Relaxed crystal structures

Ca2NiWO6 (P21/c), relaxed in r2SCAN+U+rVV10:
{"group": "P2_1/c", "cell": {"a": 5.37, "b": 5.535, "c": 9.319, "beta": 124.78}, "sites": [["Ca", "4e", 0.2348, 0.0537, 0.7477], ["Ni", "2a", 0, 0, 0], ["W", "2d", 0.5, 0, 0.5], ["O", "4e", 0.1671, 0.1942, 0.4557], ["O", "4e", 0.26, 0.7148, 0.4506], ["O", "4e", 0.3495, 0.0275, 0.2586]]}

Mg2Ni2Ta2O9 (P-3c1), relaxed in r2SCAN+U+rVV10:
{"group": "P-3c1", "cell": {"a": 5.132, "c": 13.908}, "sites": [["Mg", "4d", "1/3", "2/3", 0.1908], ["Ni", "4d", "1/3", "2/3", 0.4876], ["Ta", "4c", 0, 0, 0.142], ["O", "6f", 0.2889, 0, 0.25], ["O", "12g", 0.026, 0.3481, 0.5843]]}

CaNiSi2O6 (C2/c), relaxed in r2SCAN+U+rVV10:
{"group": "C2/c", "cell": {"a": 9.729, "b": 8.846, "c": 5.219, "beta": 105.68}, "sites": [["Ca", "4e", 0, 0.2011, 0.25], ["Ni", "4e", 0, 0.5903, 0.25], ["Si", "8f", 0.2128, 0.0936, 0.7726], ["O", "8f", 0.116, 0.4128, 0.143], ["O", "8f", 0.14, 0.2523, 0.6787], ["O", "8f", 0.1478, 0.0203, 0.0092]]}

Rb2NiO2 (I4/mmm), relaxed in r2SCAN+U+rVV10:
{"group": "I4/mmm", "cell": {"a": 4.096, "c": 13.119}, "sites": [["Rb", "4e", 0, 0, 0.3456], ["Ni", "2a", 0, 0, 0], ["O", "4e", 0, 0, 0.1291]]}
